Relaxed structures: Sr2Br3I

Biaxial strain was applied to Sr2Br3I in the (10-10) plane. Positive strain is tensile. Indices refer to the conventional cell of the ordered crystal (P-6m2). The atoms and the rest of the lattice relaxed, so that the only stress is the imposed one.

Sr2Br3I (P-6m2), +0.75% biaxial strain in the (10-10) plane, relaxed in LDA (VASP):
{"group": "Amm2", "cell": {"a": 11.998, "b": 5.178, "c": 8.836}, "sites": [["Br", "2a", 0, 0, 0.6689], ["Br", "4c", 0.2382, 0, 0.3312], ["I", "2b", 0.5, 0, 0.6684], ["Sr", "4c", 0.2405, 0, 0.6667]]}

Sr2Br3I (P-6m2), +1.5% biaxial strain in the (10-10) plane, relaxed in LDA (VASP):
{"group": "Amm2", "cell": {"a": 12.087, "b": 5.217, "c": 8.77}, "sites": [["Br", "2a", 0, 0, 0.3289], ["Br", "4c", 0.2383, 0, 0.6709], ["I", "2b", 0.5, 0, 0.3298], ["Sr", "4c", 0.2403, 0, 0.3331]]}

Sr2Br3I (P-6m2), +2.25% biaxial strain in the (10-10) plane, relaxed in LDA (VASP):
{"group": "Amm2", "cell": {"a": 12.176, "b": 5.255, "c": 8.697}, "sites": [["Br", "2a", 0, 0, 0.325], ["Br", "4c", 0.2383, 0, 0.6741], ["I", "2b", 0.5, 0, 0.3256], ["Sr", "4c", 0.2402, 0, 0.3339]]}

Sr2Br3I (P-6m2), +2.25% biaxial strain in the (10-10) plane, other dimensions held, relaxed in LDA (VASP):
{"group": "Amm2", "cell": {"a": 12.176, "b": 5.255, "c": 8.902}, "sites": [["Br", "2a", 0, 0, 0.3292], ["Br", "4c", 0.2387, 0, 0.6703], ["I", "2b", 0.5, 0, 0.3293], ["Sr", "4c", 0.2402, 0, 0.3338]]}
